Relaxed point defects in Y2La4O6P3Cu3 (Cmcm)

Each is one defect in a periodic cell, named by the atoms that it adds and removes. Nearby atoms may have rearranged, and its site needn't be the most stable one. Unless it was free, the lattice is the bulk crystal's, which may come from another functional.

Cu in place of one P atom (Cu19La24O36P17Y12, charge -1, atomic moments summing to 0.4 μB), loosely relaxed in r2SCAN:
108
Lattice="-11.927 0 0 -5.9635 10.3383 0 0 0 -14.9393" pbc="T T T"
O -5.955 1.054 -14.082
O -9.987 1.243 -14.098
O -1.921 1.22 -14.077
O -11.93 4.513 -14.067
O -7.853 4.643 -14.075
O -4.062 4.642 -14.074
O -5.97 7.91 -14.102
O -13.824 8.094 -14.056
O -10.044 8.09 -14.062
Y -11.918 2.298 -13.478
Y -5.965 5.758 -13.516
Y -11.937 9.205 -13.51
La -7.943 2.297 -13.422
La -3.988 2.297 -13.435
La -9.936 5.739 -13.397
La -13.911 5.754 -13.414
La -15.986 9.226 -13.35
La -7.906 9.184 -13.381
Cu -5.975 1.126 -11.212
Cu -9.945 1.227 -11.207
Cu -2.084 1.226 -11.215
P -13.865 3.448 -11.209
P -9.936 3.472 -11.21
P -5.943 3.453 -11.212
Cu -11.922 4.606 -11.211
Cu -7.925 4.592 -11.21
Cu -3.985 4.603 -11.211
P -7.946 6.845 -11.209
P -11.935 6.93 -11.21
P -3.99 6.865 -11.209
Cu -9.96 8.044 -11.21
Cu -5.99 7.955 -11.21
Cu -13.918 8.059 -11.211
P -13.905 10.331 -11.207
P -9.95 10.311 -11.21
Cu -5.963 10.318 -11.213
La -15.988 9.226 -9.069
La -7.939 2.3 -8.999
La -3.99 2.298 -8.989
La -9.935 5.739 -9.021
La -13.909 5.754 -9.009
La -7.903 9.186 -9.042
Y -11.916 2.296 -8.943
Y -5.965 5.756 -8.905
Y -11.935 9.203 -8.91
O -11.93 4.511 -8.353
O -13.825 8.095 -8.363
O -10.041 8.091 -8.357
O -5.955 1.053 -8.339
O -9.984 1.244 -8.32
O -1.92 1.22 -8.345
O -7.852 4.644 -8.344
O -4.06 4.642 -8.346
O -5.969 7.908 -8.318
O -7.846 2.244 -6.572
O -4.068 2.246 -6.575
O -11.925 2.395 -6.594
O -13.83 5.696 -6.585
O -10.02 5.685 -6.585
O -5.959 5.822 -6.577
O -16.007 9.147 -6.594
O -7.857 9.137 -6.585
O -11.932 9.286 -6.591
Y -5.958 1.131 -6.02
Y -11.924 4.579 -6.044
Y -5.961 8.024 -6.032
La -13.916 8.056 -5.956
La -9.95 1.155 -5.937
La -1.966 1.153 -5.946
La -7.934 4.592 -5.932
La -3.985 4.598 -5.927
La -9.948 8.046 -5.948
P -7.933 0.008 -3.739
P -3.993 0.008 -3.743
Cu -11.922 2.319 -3.741
Cu -7.932 2.286 -3.741
Cu -3.982 2.284 -3.741
P -5.959 3.424 -3.741
P -13.894 3.459 -3.739
P -9.957 3.458 -3.742
Cu -13.894 5.74 -3.741
Cu -9.954 5.734 -3.741
Cu -5.959 5.763 -3.741
P -11.927 6.876 -3.74
P -7.935 6.902 -3.741
P -3.993 6.907 -3.742
Cu -15.917 9.182 -3.741
Cu -11.924 9.205 -3.741
Cu -7.932 9.179 -3.741
P -5.964 10.323 -3.74
La -3.987 4.601 -1.553
Y -5.958 1.132 -1.461
La -1.967 1.149 -1.536
La -9.95 1.159 -1.541
La -7.936 4.594 -1.55
La -9.947 8.049 -1.531
La -13.918 8.054 -1.522
Y -11.922 4.579 -1.437
Y -5.958 8.024 -1.448
O -7.845 2.247 -0.908
O -4.068 2.248 -0.908
O -11.928 2.394 -0.887
O -13.829 5.694 -0.897
O -10.019 5.687 -0.895
O -5.961 5.823 -0.904
O -7.857 9.135 -0.898
O -16.008 9.15 -0.885
O -11.933 9.286 -0.89

Cu in place of one P atom (Cu19La24O36P17Y12, charge -3, atomic moments summing to 0.5 μB), relaxed in r2SCAN:
108
Lattice="-11.927 0 0 -5.9635 10.3383 0 0 0 -14.9393" pbc="T T T"
O -5.905 1.069 -14.094
O -10.077 1.228 -14.078
O -1.9 1.21 -14.076
O -11.933 4.501 -14.087
O -4.059 4.643 -14.073
O -7.862 4.697 -14.053
O -5.992 7.931 -14.057
O -13.804 8.025 -14.087
O -10.014 8.086 -14.047
Y -11.936 2.32 -13.509
Y -5.955 5.758 -13.472
La -3.997 2.292 -13.406
La -13.908 5.743 -13.407
La -9.954 5.734 -13.395
Y -11.98 9.233 -13.391
La -7.935 9.191 -13.392
La -7.945 2.222 -13.29
La -15.853 9.222 -13.287
Cu -7.972 0.011 -11.211
P -0.045 0.027 -11.209
Cu -10.052 1.218 -11.212
Cu -5.927 1.155 -11.213
Cu -1.996 1.16 -11.211
P -13.892 3.433 -11.211
P -9.985 3.476 -11.211
P -5.943 3.492 -11.212
Cu -11.942 4.595 -11.212
Cu -7.936 4.608 -11.211
Cu -3.983 4.599 -11.212
P -11.922 6.897 -11.21
P -7.931 6.884 -11.21
P -4.001 6.853 -11.208
Cu -13.9 8.005 -11.21
Cu -9.95 8.048 -11.211
Cu -5.964 8.021 -11.211
P -9.941 10.332 -11.21
La -7.944 2.223 -9.131
La -15.852 9.224 -9.134
La -3.996 2.292 -9.014
La -13.908 5.743 -9.014
La -9.95 5.733 -9.026
Y -11.979 9.232 -9.029
La -7.934 9.192 -9.027
Y -11.936 2.32 -8.912
Y -5.954 5.759 -8.948
O -7.859 4.693 -8.368
O -5.992 7.931 -8.362
O -10.013 8.085 -8.373
O -5.906 1.071 -8.328
O -10.074 1.232 -8.342
O -1.901 1.211 -8.344
O -11.931 4.501 -8.335
O -4.059 4.643 -8.348
O -13.803 8.025 -8.334
O -7.861 2.235 -6.598
O -4.054 2.25 -6.564
O -11.939 2.398 -6.579
O -13.827 5.675 -6.568
O -10.036 5.685 -6.583
O -5.945 5.83 -6.593
O -15.983 9.139 -6.603
O -7.861 9.148 -6.584
O -11.933 9.285 -6.601
Y -5.967 1.128 -6.063
Y -5.949 8.027 -6.08
La -9.936 1.144 -5.975
Y -11.928 4.578 -6.029
La -7.933 4.586 -5.984
La -9.958 8.049 -5.978
La -13.903 8.053 -5.97
La -1.975 1.156 -5.938
La -3.981 4.596 -5.94
P -7.936 0.005 -3.742
P -3.993 0.003 -3.739
Cu -11.914 2.31 -3.741
Cu -7.932 2.283 -3.741
Cu -3.992 2.282 -3.741
P -5.967 3.428 -3.74
P -13.894 3.453 -3.741
P -9.95 3.454 -3.74
Cu -13.895 5.738 -3.742
Cu -9.945 5.732 -3.741
Cu -5.964 5.763 -3.741
P -11.921 6.874 -3.742
P -7.936 6.895 -3.741
P -3.995 6.903 -3.741
Cu -15.914 9.177 -3.743
Cu -11.924 9.206 -3.742
Cu -7.931 9.169 -3.741
P -5.96 10.315 -3.741
La -9.936 1.142 -1.505
La -1.975 1.155 -1.543
Y -11.93 4.576 -1.453
La -7.934 4.588 -1.498
La -3.981 4.595 -1.541
La -9.958 8.049 -1.503
La -13.902 8.052 -1.513
Y -5.968 1.127 -1.418
Y -5.95 8.027 -1.4
O -7.862 2.235 -0.882
O -4.054 2.249 -0.916
O -11.939 2.398 -0.903
O -13.827 5.676 -0.914
O -10.038 5.686 -0.899
O -5.945 5.83 -0.888
O -15.984 9.136 -0.881
O -7.861 9.148 -0.895
O -11.933 9.284 -0.881

Cu in place of one La atom (Cu19La23O36P18Y12, charge -2), loosely relaxed in r2SCAN:
108
Lattice="-11.927 0 0 -5.9635 10.3383 0 0 0 -14.9393" pbc="T T T"
O -5.714 0.901 -14.159
O -10.352 1.02 -14.129
O -1.948 1.204 -14.069
O -11.945 4.502 -14.078
O -4.055 4.668 -14.065
O -7.866 5.007 -14.129
O -5.951 7.977 -14.083
O -13.822 8.078 -14.065
O -10.019 8.083 -14.071
Y -11.976 2.3 -13.527
Y -5.958 5.802 -13.528
Y -11.916 9.195 -13.533
La -4.069 2.294 -13.442
La -13.899 5.74 -13.423
La -9.926 5.707 -13.429
La -15.9 9.231 -13.427
La -7.945 9.188 -13.431
Cu -7.946 2.303 -12.002
Cu -5.961 1.106 -11.26
Cu -9.991 1.161 -11.268
Cu -7.932 4.636 -11.262
P -0.016 0.022 -11.172
Cu -1.993 1.161 -11.22
P -13.902 3.435 -11.209
P -9.953 3.434 -11.174
P -5.972 3.469 -11.169
Cu -11.935 4.574 -11.239
Cu -3.994 4.61 -11.238
P -11.926 6.909 -11.202
P -7.932 6.895 -11.174
P -3.998 6.888 -11.192
Cu -13.902 8.049 -11.234
Cu -9.959 8.047 -11.217
Cu -5.967 8.032 -11.21
P -13.911 10.332 -11.169
P -9.961 10.323 -11.187
La -7.941 2.296 -8.958
La -4.002 2.293 -9.019
La -13.901 5.738 -9.021
La -9.949 5.732 -9.018
La -15.916 9.2 -9.02
La -7.943 9.189 -9.013
Y -11.923 2.306 -8.92
Y -5.975 5.751 -8.925
Y -11.931 9.214 -8.918
O -1.899 1.205 -8.354
O -11.923 4.494 -8.352
O -4.063 4.647 -8.36
O -13.821 8.095 -8.361
O -10.028 8.094 -8.352
O -5.96 1.054 -8.326
O -10.028 1.204 -8.326
O -7.87 4.654 -8.331
O -5.966 7.944 -8.349
O -7.86 2.238 -6.589
O -4.054 2.239 -6.596
O -11.934 2.391 -6.602
O -13.817 5.678 -6.604
O -10.028 5.698 -6.597
O -5.969 5.84 -6.609
O -15.992 9.137 -6.6
O -7.857 9.127 -6.588
O -11.921 9.281 -6.603
Y -5.962 1.134 -6.005
Y -11.912 4.575 -6.033
Y -5.947 8.018 -6.037
La -1.97 1.147 -5.944
La -9.939 1.162 -5.904
La -7.936 4.579 -5.909
La -3.997 4.602 -5.945
La -13.901 8.041 -5.949
La -9.954 8.045 -5.939
P -5.952 3.434 -3.807
P -13.894 3.453 -3.778
P -9.954 3.45 -3.755
Cu -13.892 5.73 -3.779
P -11.919 6.862 -3.769
P -3.99 6.901 -3.787
P -13.893 10.331 -3.798
P -3.991 0.005 -3.739
Cu -11.919 2.313 -3.72
Cu -3.986 2.284 -3.744
Cu -9.942 5.722 -3.725
Cu -5.956 5.763 -3.74
P -7.929 6.896 -3.744
Cu -15.912 9.178 -3.736
Cu -11.919 9.196 -3.739
Cu -7.928 9.176 -3.745
P -5.957 10.318 -3.733
Cu -7.919 2.277 -3.593
La -3.979 4.606 -1.563
La -13.904 8.02 -1.559
La -9.934 1.171 -1.464
La -1.985 1.157 -1.546
Y -11.941 4.589 -1.47
La -7.916 4.565 -1.465
La -9.946 8.023 -1.546
Y -5.943 8.037 -1.464
Y -5.946 1.112 -1.414
O -7.837 2.222 -1.166
O -4.048 2.3 -0.954
O -11.984 2.436 -0.926
O -13.833 5.685 -0.908
O -10.064 5.677 -0.931
O -5.888 5.866 -0.933
O -15.951 9.094 -0.939
O -7.859 9.135 -0.903
O -11.947 9.204 -0.945

Cu in place of one La atom (Cu19La23O36P18Y12, charge -1, atomic moments summing to 0.7 μB), loosely relaxed in r2SCAN:
108
Lattice="-11.927 0 0 -5.9635 10.3383 0 0 0 -14.9393" pbc="T T T"
O -5.702 0.901 -14.162
O -10.345 1.025 -14.126
O -1.946 1.199 -14.072
O -11.951 4.507 -14.083
O -4.051 4.67 -14.073
O -7.87 5.011 -14.127
O -5.949 7.981 -14.089
O -13.82 8.068 -14.071
O -10.014 8.084 -14.073
Y -11.978 2.305 -13.551
Y -5.957 5.804 -13.553
Y -11.919 9.193 -13.561
La -4.062 2.299 -13.473
La -9.935 5.711 -13.458
La -15.892 9.23 -13.458
La -7.941 9.187 -13.459
La -13.906 5.738 -13.449
Cu -7.957 2.295 -11.972
Cu -5.96 1.114 -11.274
Cu -10.011 1.165 -11.27
Cu -7.945 4.637 -11.271
P -0.012 0.013 -11.169
Cu -2.003 1.162 -11.218
P -13.898 3.429 -11.201
P -9.944 3.433 -11.186
P -5.967 3.457 -11.187
Cu -11.948 4.584 -11.239
Cu -4.012 4.615 -11.239
P -11.921 6.909 -11.199
P -7.922 6.89 -11.17
P -3.993 6.885 -11.192
Cu -5.974 8.038 -11.211
Cu -13.918 8.052 -11.237
Cu -9.969 8.051 -11.214
P -13.891 10.33 -11.188
P -9.95 10.318 -11.176
La -4.003 2.293 -8.99
La -13.902 5.739 -8.999
La -9.948 5.733 -8.989
La -15.921 9.199 -8.989
La -7.939 9.187 -8.984
Y -11.923 2.303 -8.894
La -7.941 2.298 -8.929
Y -5.976 5.755 -8.897
Y -11.926 9.21 -8.894
O -1.902 1.205 -8.352
O -11.922 4.493 -8.35
O -4.063 4.646 -8.361
O -13.824 8.099 -8.362
O -10.023 8.09 -8.351
O -5.965 1.054 -8.325
O -10.021 1.201 -8.329
O -7.867 4.648 -8.331
O -5.961 7.944 -8.341
O -7.863 2.24 -6.581
O -4.058 2.232 -6.592
O -11.927 2.39 -6.598
O -13.818 5.686 -6.603
O -10.031 5.687 -6.592
O -5.963 5.841 -6.602
O -15.995 9.13 -6.595
O -7.861 9.134 -6.582
O -11.913 9.283 -6.599
Y -5.967 1.135 -5.986
Y -11.92 4.572 -6.019
Y -5.955 8.019 -6.018
La -9.938 1.152 -5.891
La -1.966 1.155 -5.93
La -7.931 4.583 -5.896
La -3.991 4.593 -5.935
La -9.95 8.034 -5.929
La -13.896 8.051 -5.936
P -5.951 3.433 -3.803
P -13.892 3.454 -3.773
P -9.954 3.45 -3.759
Cu -13.894 5.731 -3.778
P -11.919 6.859 -3.771
P -3.992 6.904 -3.791
P -13.891 10.332 -3.797
P -3.993 0.005 -3.745
Cu -11.918 2.313 -3.72
Cu -3.984 2.285 -3.744
Cu -9.942 5.721 -3.723
Cu -5.957 5.762 -3.738
P -7.928 6.895 -3.739
Cu -15.911 9.18 -3.736
Cu -11.918 9.195 -3.74
Cu -7.929 9.176 -3.745
P -5.958 10.317 -3.735
Cu -7.918 2.277 -3.587
La -1.982 1.156 -1.559
La -3.98 4.612 -1.576
La -13.904 8.025 -1.573
La -9.948 8.024 -1.561
La -9.93 1.173 -1.472
Y -11.938 4.587 -1.486
La -7.919 4.564 -1.47
Y -5.946 8.04 -1.481
Y -5.945 1.11 -1.426
O -7.833 2.223 -1.171
O -4.046 2.303 -0.963
O -11.948 9.204 -0.951
O -11.983 2.435 -0.929
O -13.83 5.687 -0.917
O -10.067 5.68 -0.938
O -5.891 5.869 -0.937
O -15.953 9.096 -0.946
O -7.863 9.134 -0.91

Cu in place of one Y atom (Cu19La24O36P18Y11, charge -2), loosely relaxed in r2SCAN:
108
Lattice="-11.927 0 0 -5.9635 10.3383 0 0 0 -14.9393" pbc="T T T"
O -9.646 0.975 -14.147
O -5.949 1.041 -14.065
O -1.958 1.212 -14.05
O -11.979 4.5 -14.104
O -7.879 4.667 -14.051
O -4.101 4.67 -14.052
O -5.988 7.94 -14.059
O -13.809 8.078 -14.051
O -10.014 8.071 -14.041
Cu -12.799 2.783 -13.75
Y -5.993 5.769 -13.482
Y -11.92 9.193 -13.491
La -7.943 2.277 -13.404
La -3.991 2.314 -13.393
La -13.917 5.718 -13.398
La -9.986 5.672 -13.406
La -15.904 9.191 -13.4
La -7.916 9.218 -13.391
Cu -1.936 1.171 -11.252
Cu -5.957 1.125 -11.193
Cu -9.969 1.161 -11.229
P -5.96 3.466 -11.179
Cu -11.926 4.525 -11.239
Cu -7.932 4.603 -11.173
Cu -3.998 4.604 -11.165
P -11.924 6.887 -11.218
P -7.932 6.875 -11.195
P -3.992 6.874 -11.179
Cu -13.894 8.038 -11.197
Cu -9.956 8.041 -11.229
Cu -5.964 8.01 -11.174
P -13.885 10.317 -11.168
P -9.943 10.327 -11.213
P -9.929 3.433 -11.098
P -1.99 3.442 -11.135
P -17.878 10.328 -11.106
La -7.947 2.299 -9.007
La -3.968 2.288 -9.006
La -13.892 5.723 -9.005
La -9.952 5.718 -9.017
La -15.918 9.188 -9.008
La -7.928 9.197 -9.015
Y -11.91 2.299 -8.945
Y -5.954 5.758 -8.893
Y -11.922 9.201 -8.916
O -10.031 8.094 -8.351
O -5.946 1.04 -8.339
O -10.003 1.185 -8.324
O -1.901 1.196 -8.332
O -11.924 4.502 -8.328
O -4.061 4.646 -8.328
O -7.844 4.664 -8.33
O -5.964 7.935 -8.321
O -13.801 8.084 -8.345
O -7.84 2.236 -6.585
O -4.057 2.238 -6.579
O -11.917 2.385 -6.623
O -13.812 5.687 -6.578
O -10.024 5.7 -6.584
O -5.954 5.841 -6.571
O -15.976 9.122 -6.582
O -7.864 9.128 -6.581
O -11.921 9.281 -6.584
Y -5.948 1.129 -6.029
Y -11.909 4.553 -6.021
Y -5.952 8.031 -6.018
La -9.953 1.161 -5.922
La -1.942 1.159 -5.925
La -7.935 4.589 -5.933
La -3.975 4.595 -5.927
La -13.893 8.038 -5.935
La -9.946 8.047 -5.938
P -5.951 3.427 -3.754
P -13.894 3.454 -3.772
P -9.931 3.458 -3.799
P -5.954 10.303 -3.764
P -7.921 0.003 -3.73
P -3.985 0.008 -3.726
Cu -7.915 2.281 -3.734
Cu -3.98 2.283 -3.735
Cu -13.892 5.731 -3.737
Cu -9.946 5.732 -3.742
Cu -5.958 5.762 -3.746
P -11.92 6.87 -3.725
P -7.932 6.903 -3.738
P -3.989 6.895 -3.746
Cu -15.904 9.17 -3.722
Cu -11.912 9.203 -3.726
Cu -7.93 9.18 -3.728
Cu -11.902 2.31 -3.616
La -9.911 1.133 -1.493
La -1.953 1.177 -1.515
Y -11.94 4.573 -1.456
La -7.938 4.605 -1.535
La -3.992 4.595 -1.53
La -13.904 8.038 -1.523
La -9.935 8.039 -1.51
Y -5.944 1.132 -1.439
Y -5.981 8.011 -1.442
O -11.871 2.378 -1.222
O -7.792 2.307 -0.926
O -4.079 2.262 -0.897
O -13.861 5.701 -0.909
O -10.042 5.676 -0.89
O -5.972 5.835 -0.88
O -16.016 9.056 -0.918
O -7.859 9.156 -0.878
O -11.908 9.273 -0.873

One O vacancy (Cu48La64O95P48Y32, charge +2), relaxed in r2SCAN:
287
Lattice="-11.927 -13.7844 0 11.927 -13.7844 0 -11.927 0 14.9393" pbc="T T T"
O -4.086 -22.911 0.871
O -5.967 -19.622 0.86
O 5.966 -19.622 0.861
O -1.921 -19.452 0.872
O 1.922 -19.453 0.873
O 0 -16.182 0.864
O -7.851 -16.039 0.872
O -4.066 -16.021 0.87
O 4.067 -16.021 0.871
O 7.851 -16.04 0.871
O -5.97 -12.726 0.864
O 5.969 -12.726 0.863
O -10.032 -12.646 0.884
O -1.897 -12.583 0.872
O 1.898 -12.583 0.871
O 10.033 -12.646 0.883
O 0 -9.288 0.863
O -7.841 -9.126 0.872
O -4.059 -9.14 0.869
O 4.059 -9.138 0.87
O -1.898 -5.695 0.873
O 1.899 -5.696 0.873
O 0 -2.408 0.863
Y -5.988 -21.805 1.424
Y 0 -18.359 1.436
Y -5.962 -14.914 1.428
Y 5.963 -14.914 1.427
Y 0.001 -11.472 1.427
Y -5.938 -8.021 1.424
Y 0.001 -4.593 1.428
La -7.941 -18.391 1.519
La -4.008 -18.358 1.517
La 4.007 -18.357 1.518
La -9.938 -14.983 1.522
La -1.974 -14.934 1.52
La 1.974 -14.934 1.52
La -7.934 -11.501 1.529
La -3.982 -11.495 1.518
La 3.983 -11.494 1.518
La 7.934 -11.502 1.528
La -1.971 -8.05 1.519
La 1.97 -8.05 1.519
La -3.986 -4.607 1.518
La -1.99 -1.198 1.521
Y 0 -25.462 1.566
La -2.11 -21.74 1.573
La 2.11 -21.741 1.572
Cu 0.001 -22.999 3.498
P -1.957 -24.131 3.635
P 0 -20.674 3.642
P -9.969 -10.348 3.639
P -5.965 -24.108 3.727
Cu -3.995 -22.974 3.728
P -7.932 -20.69 3.725
P -3.997 -20.684 3.707
Cu -5.964 -19.546 3.724
Cu -1.964 -19.506 3.734
Cu 1.963 -19.507 3.735
P -9.955 -17.249 3.732
P -5.961 -17.212 3.727
P -1.968 -17.236 3.73
P 1.968 -17.236 3.731
P 5.962 -17.212 3.727
Cu -11.927 -16.113 3.728
Cu -7.933 -16.077 3.731
Cu -3.991 -16.069 3.73
Cu 0 -16.094 3.722
Cu 3.991 -16.068 3.729
P -11.926 -13.781 3.705
P -7.927 -13.8 3.731
P -3.991 -13.795 3.725
P 0 -13.762 3.724
P 3.991 -13.794 3.724
P 7.929 -13.8 3.732
Cu -5.959 -12.658 3.725
Cu 5.959 -12.658 3.726
Cu -13.911 -12.632 3.743
Cu -9.942 -12.632 3.743
Cu -1.971 -12.624 3.723
Cu 1.971 -12.624 3.724
P -5.962 -10.324 3.728
P -1.969 -10.349 3.727
P 1.969 -10.349 3.728
Cu -7.932 -9.19 3.729
Cu -3.99 -9.182 3.726
Cu 0 -9.209 3.726
Cu 3.99 -9.181 3.725
P -7.93 -6.899 3.708
P -3.995 -6.906 3.725
P 0 -6.876 3.728
Cu -5.962 -5.762 3.724
Cu -1.973 -5.739 3.726
Cu 1.973 -5.739 3.727
P -1.972 -3.464 3.731
Cu -3.994 -2.293 3.732
La -4.004 -25.286 5.93
La -1.969 -21.835 5.92
La -7.935 -18.389 5.925
La -3.986 -18.377 5.927
La -13.91 -14.95 5.929
La -9.944 -14.95 5.929
La -1.974 -14.934 5.926
La 1.974 -14.933 5.926
La -7.922 -11.502 5.93
La -3.982 -11.494 5.924
La 3.982 -11.492 5.924
La -9.959 -8.052 5.919
La -1.978 -8.046 5.924
La 1.977 -8.046 5.924
La -7.942 -4.594 5.927
La -3.992 -4.603 5.925
Y -5.967 -21.812 6.016
Y -11.928 -18.366 6.014
Y -0.001 -18.346 6.02
Y -5.961 -14.919 6.021
Y 5.96 -14.919 6.022
Y -11.926 -11.477 6.017
Y -0.001 -11.47 6.016
Y -5.962 -8.027 6.015
O -11.928 -9.293 6.549
O -5.965 -26.514 6.584
O -7.861 -22.92 6.574
O -4.054 -22.922 6.553
O -5.954 -19.627 6.577
O -10.028 -19.477 6.573
O -1.886 -19.49 6.552
O -11.927 -16.176 6.578
O 0 -16.172 6.587
O -7.858 -16.032 6.577
O -4.062 -16.029 6.577
O 4.061 -16.03 6.577
O -5.962 -12.73 6.584
O -13.825 -12.574 6.55
O -10.028 -12.575 6.551
O -1.894 -12.58 6.577
O 1.894 -12.579 6.577
O -0.001 -9.284 6.586
O -7.873 -9.139 6.553
O -4.067 -9.137 6.573
O -5.973 -5.842 6.577
O -10.042 -5.706 6.552
O -1.9 -5.694 6.573
O -4.069 -2.247 6.577
O -7.864 -25.325 8.349
O -1.892 -21.887 8.328
O -5.957 -21.735 8.332
O -7.854 -18.439 8.344
O -4.057 -18.435 8.34
O -11.927 -18.284 8.336
O 0 -18.287 8.33
O -13.827 -14.986 8.341
O -10.027 -14.987 8.341
O -5.957 -14.838 8.34
O -15.994 -11.54 8.34
O -7.859 -11.54 8.34
O -4.064 -11.542 8.349
O -11.926 -11.395 8.323
O -10.036 -8.103 8.327
O -5.97 -7.951 8.331
O -7.871 -4.651 8.34
O -4.073 -4.655 8.344
O -5.969 -1.053 8.341
O -10.026 -21.88 8.359
O -1.893 -14.983 8.351
O 1.892 -14.983 8.351
O 0 -11.394 8.357
O -1.903 -8.096 8.359
Y -5.954 -19.546 8.898
Y -11.927 -16.096 8.898
Y -0.001 -16.104 8.906
Y -17.89 -12.653 8.904
Y -5.964 -12.654 8.905
Y -11.927 -9.212 8.897
Y -0.001 -9.203 8.881
Y -5.974 -5.761 8.898
La -7.926 -22.97 8.983
La -3.98 -22.971 8.987
La -13.909 -19.512 8.981
La -9.944 -19.512 8.98
La -1.972 -19.53 8.986
La -15.921 -16.079 8.995
La -7.933 -16.078 8.994
La -3.982 -16.08 8.997
La -13.903 -12.632 8.987
La -9.95 -12.633 8.988
La -1.983 -12.641 8.987
La 1.983 -12.642 8.987
La -7.946 -9.186 8.987
La -4.003 -9.188 8.983
La -9.955 -5.747 8.986
La -7.945 -2.294 8.996
Cu -9.947 -21.83 11.143
Cu -1.981 -8.046 11.143
Cu -7.939 -25.282 11.205
P -9.956 -24.114 11.203
Cu -5.966 -21.81 11.198
P -11.928 -20.689 11.19
P -7.937 -20.67 11.207
P -3.995 -20.669 11.182
Cu -15.919 -18.394 11.2
Cu -11.927 -18.361 11.193
Cu -7.936 -18.394 11.198
Cu -3.989 -18.392 11.191
P -5.963 -17.252 11.191
P -13.897 -17.226 11.2
P -9.957 -17.226 11.201
P -1.966 -17.218 11.189
Cu -17.896 -14.913 11.196
Cu -13.899 -14.948 11.19
Cu -9.956 -14.948 11.191
Cu -5.959 -14.913 11.195
Cu -1.967 -14.937 11.212
Cu 1.966 -14.938 11.213
P -19.869 -13.769 11.212
P -15.922 -13.776 11.187
P -11.928 -13.807 11.184
P -7.933 -13.776 11.186
P -3.986 -13.77 11.212
P 0 -13.789 11.229
Cu -15.922 -11.499 11.193
Cu -11.927 -11.474 11.188
Cu -7.933 -11.5 11.192
Cu -3.989 -11.497 11.206
Cu -0.001 -11.475 11.158
P -17.896 -10.357 11.203
P -5.959 -10.357 11.203
P -13.898 -10.332 11.183
P -9.957 -10.332 11.183
P -1.972 -10.329 11.202
Cu -13.899 -8.056 11.19
Cu -9.956 -8.056 11.191
Cu -5.961 -8.026 11.198
P -11.928 -6.916 11.183
P -7.933 -6.885 11.182
P -3.991 -6.886 11.208
Cu -11.927 -4.582 11.19
Cu -7.939 -4.608 11.191
P -5.966 -3.467 11.191
P -9.961 -3.434 11.19
Y -11.928 -22.97 13.202
La -9.966 -26.397 13.43
La -7.954 -22.969 13.407
La -13.897 -19.528 13.405
La -9.957 -19.53 13.405
La -19.865 -16.079 13.392
La -15.913 -16.073 13.39
La -7.941 -16.071 13.391
La -3.988 -16.08 13.391
La -13.904 -12.631 13.393
La -9.949 -12.633 13.392
La -1.962 -12.611 13.429
La -15.912 -9.189 13.389
La -7.942 -9.187 13.391
La -3.973 -9.185 13.406
La -13.902 -5.742 13.392
La -9.952 -5.743 13.391
Y -5.965 -19.546 13.481
Y -11.928 -16.102 13.486
Y -17.895 -12.652 13.485
Y -5.961 -12.652 13.485
Y -11.928 -9.21 13.482
Y -5.964 -5.761 13.481
Y -11.928 -2.316 13.485
O -15.989 -18.434 14.037
O -7.867 -18.433 14.037
O -4.065 -18.438 14.037
O -21.956 -14.98 14.039
O -13.821 -14.986 14.04
O -10.035 -14.987 14.039
O -1.898 -14.98 14.038
O -17.891 -14.835 14.048
O -5.963 -14.835 14.047
O -15.997 -11.543 14.04
O -7.859 -11.542 14.039
O -11.927 -11.397 14.044
O -13.823 -8.097 14.036
O -10.032 -8.097 14.036
O -17.895 -7.953 14.044
O -5.959 -7.952 14.044
O -7.863 -4.653 14.038
O -11.927 -4.507 14.046
O -11.926 -18.3 14.055
O -19.812 -11.536 14.053
O -4.043 -11.537 14.052
O -13.691 -21.947 14.161
O -10.167 -21.949 14.163
O -11.927 -24.921 14.291
